Relaxed point defects in PtB (R-3m)

Each is one defect in a periodic cell, named by the atoms that it adds and removes. Nearby atoms may have rearranged, and its site needn't be the most stable one. Unless it was free, the lattice is the bulk crystal's, which may come from another functional.

W in place of one Pt atom (B36Pt35W), relaxed in r2SCAN:
72
Lattice="7.6975 0.8888 5.6706 3.079 7.1106 -5.6706 0 8.8883 5.6706" pbc="T T T"
Pt 4.604 7.993 -4.042
W 3.071 7.105 -1.795
Pt 1.61 4.519 -1.672
Pt 6.068 7.128 -1.659
Pt 4.597 9.675 -1.655
Pt 3.077 12.401 -1.643
B 3.078 3.563 -0.479
B 7.654 6.21 -0.514
B 6.16 8.883 -0.471
B 4.604 11.497 -0.481
B 3.061 14.209 -0.531
B 1.597 6.264 -0.397
B 4.551 6.261 -0.393
B 3.08 8.811 -0.394
B 3.079 7.112 0.368
B 1.538 4.477 0.491
B 4.615 4.479 0.497
B 6.139 7.09 0.502
B 9.228 7.105 0.46
B 4.606 9.76 0.513
B 7.694 9.786 0.475
B 3.078 12.407 0.478
B 6.166 12.431 0.51
B 4.624 15.104 0.462
Pt 3.073 3.562 1.648
Pt 7.703 6.225 1.632
Pt 9.258 8.888 1.617
Pt 3.076 14.219 1.612
Pt 6.154 14.223 1.632
Pt 6.138 3.566 1.655
Pt 1.55 6.233 1.714
Pt 4.605 6.237 1.721
Pt 3.08 8.874 1.716
Pt 6.179 8.88 1.655
Pt 4.618 11.549 1.658
Pt 7.723 11.547 1.651
Pt 4.597 2.671 4.02
Pt 7.713 2.712 4.005
Pt 3.052 5.301 4.047
Pt 6.169 5.35 4.037
Pt 1.541 7.994 4.015
Pt 4.662 7.99 4.043
Pt 7.784 8.039 4.006
Pt 9.26 10.564 4.009
Pt 3.091 10.684 4.032
Pt 6.149 10.711 4.041
Pt 7.713 13.296 4.028
Pt 4.552 13.407 4.003
B 6.164 1.789 5.142
B 4.625 4.45 5.179
B 7.731 4.486 5.165
B 3.087 7.101 5.161
B 6.212 7.125 5.191
B 1.539 9.779 5.159
B 4.625 9.779 5.184
B 7.68 9.794 5.19
B 9.244 12.39 5.175
B 6.125 12.489 5.183
B 7.706 2.684 6.125
B 6.18 5.341 6.167
B 4.631 7.996 6.173
B 7.716 7.989 6.169
B 3.084 10.678 6.153
B 6.142 10.677 6.181
B 9.256 10.654 6.176
B 7.68 13.329 6.161
Pt 7.716 4.439 7.309
Pt 6.168 7.111 7.333
Pt 4.597 9.78 7.325
Pt 7.69 9.778 7.315
Pt 9.223 12.446 7.314
Pt 6.111 8.883 9.68

One Pt vacancy (B36Pt35), relaxed in r2SCAN:
71
Lattice="7.6975 0.8888 5.6706 3.079 7.1106 -5.6706 0 8.8883 5.6706" pbc="T T T"
Pt 4.669 8.026 -4.016
Pt 1.584 4.526 -1.651
Pt 6.069 7.103 -1.645
Pt 4.584 9.687 -1.646
Pt 3.097 12.443 -1.638
B 3.073 3.576 -0.481
B 7.664 6.225 -0.485
B 1.658 6.293 -0.504
B 4.504 6.282 -0.504
B 3.085 8.754 -0.502
B 6.14 8.863 -0.467
B 4.623 11.508 -0.492
B 3.073 14.245 -0.498
B 3.082 7.107 0.247
B 1.546 4.447 0.491
B 4.613 4.454 0.49
B 6.161 7.11 0.5
B 9.255 7.125 0.501
B 4.621 9.758 0.498
B 7.677 9.796 0.5
B 3.081 12.409 0.483
B 6.157 12.454 0.508
B 4.604 15.12 0.504
Pt 1.571 6.231 1.641
Pt 4.594 6.241 1.641
Pt 3.082 8.845 1.642
Pt 3.078 14.165 1.648
Pt 3.08 3.558 1.666
Pt 6.155 3.578 1.653
Pt 7.717 6.239 1.655
Pt 6.166 8.889 1.673
Pt 9.201 8.918 1.662
Pt 4.617 11.543 1.651
Pt 7.706 11.569 1.654
Pt 6.142 14.235 1.661
Pt 4.609 2.649 4.049
Pt 7.694 2.699 4.023
Pt 3.074 5.312 4.038
Pt 6.165 5.358 4.02
Pt 1.547 8 4.027
Pt 4.648 7.999 4.043
Pt 7.797 8.021 4.027
Pt 9.293 10.591 4.024
Pt 3.069 10.665 4.032
Pt 6.176 10.683 4.035
Pt 7.7 13.328 4.033
Pt 4.566 13.405 4.02
B 6.177 1.772 5.187
B 4.631 4.449 5.18
B 7.719 4.482 5.177
B 3.086 7.106 5.19
B 6.207 7.131 5.182
B 1.511 9.771 5.179
B 4.633 9.781 5.181
B 7.719 9.784 5.196
B 9.243 12.415 5.165
B 6.133 12.474 5.179
B 7.702 2.649 6.17
B 6.176 5.335 6.161
B 4.623 7.999 6.183
B 7.713 8.01 6.168
B 3.108 10.687 6.153
B 6.165 10.684 6.17
B 9.242 10.652 6.166
B 7.701 13.343 6.169
Pt 7.711 4.426 7.32
Pt 6.174 7.111 7.322
Pt 4.623 9.786 7.326
Pt 7.693 9.785 7.335
Pt 9.238 12.435 7.314
Pt 6.13 8.889 9.695

One B vacancy (B35Pt36), relaxed in r2SCAN:
71
Lattice="7.6975 0.8888 5.6706 3.079 7.1106 -5.6706 0 8.8883 5.6706" pbc="T T T"
Pt 4.649 8.013 -4.028
Pt 1.557 4.458 -1.674
Pt 6.155 7.125 -1.667
Pt 4.617 9.763 -1.667
Pt 3.072 12.446 -1.624
Pt 3.083 7.112 -1.515
B 3.084 3.581 -0.495
B 1.53 6.222 -0.464
B 4.636 6.225 -0.462
B 7.683 6.224 -0.499
B 3.081 8.9 -0.455
B 6.151 8.889 -0.487
B 4.626 11.534 -0.503
B 3.088 14.239 -0.493
B 1.561 4.497 0.475
B 4.608 4.501 0.483
B 6.114 7.107 0.48
B 9.245 7.119 0.507
B 4.591 9.731 0.481
B 7.67 9.785 0.499
B 3.076 12.401 0.505
B 6.157 12.439 0.493
B 4.61 15.111 0.49
Pt 3.083 3.591 1.643
Pt 6.129 3.569 1.638
Pt 7.681 6.249 1.633
Pt 9.206 8.911 1.647
Pt 4.627 11.516 1.637
Pt 7.714 11.567 1.64
Pt 3.077 14.174 1.642
Pt 6.157 14.225 1.649
Pt 1.616 6.268 1.658
Pt 4.544 6.276 1.659
Pt 3.08 8.808 1.667
Pt 6.14 8.877 1.653
Pt 4.627 2.666 4.034
Pt 7.701 2.674 4.025
Pt 6.165 5.33 4.026
Pt 3.072 5.352 4.017
Pt 1.565 7.987 4.01
Pt 4.605 7.982 4.022
Pt 7.703 8.007 4.005
Pt 9.236 10.644 4.005
Pt 6.166 10.678 4.029
Pt 4.618 13.346 4.007
Pt 7.707 13.336 4.02
Pt 3.086 10.673 4.055
B 6.172 1.772 5.179
B 4.615 4.453 5.175
B 7.719 4.458 5.163
B 3.078 7.108 5.196
B 6.172 7.118 5.173
B 1.529 9.763 5.173
B 4.639 9.769 5.177
B 7.7 9.775 5.185
B 9.226 12.42 5.169
B 6.153 12.46 5.173
B 7.7 2.66 6.174
B 6.183 5.345 6.164
B 4.633 7.999 6.168
B 7.753 7.997 6.151
B 9.273 10.628 6.152
B 3.1 10.694 6.182
B 6.184 10.669 6.176
B 7.685 13.342 6.166
Pt 7.737 4.449 7.299
Pt 6.194 7.134 7.309
Pt 4.631 9.786 7.313
Pt 7.73 9.766 7.323
Pt 9.212 12.416 7.304
Pt 6.156 8.877 9.698
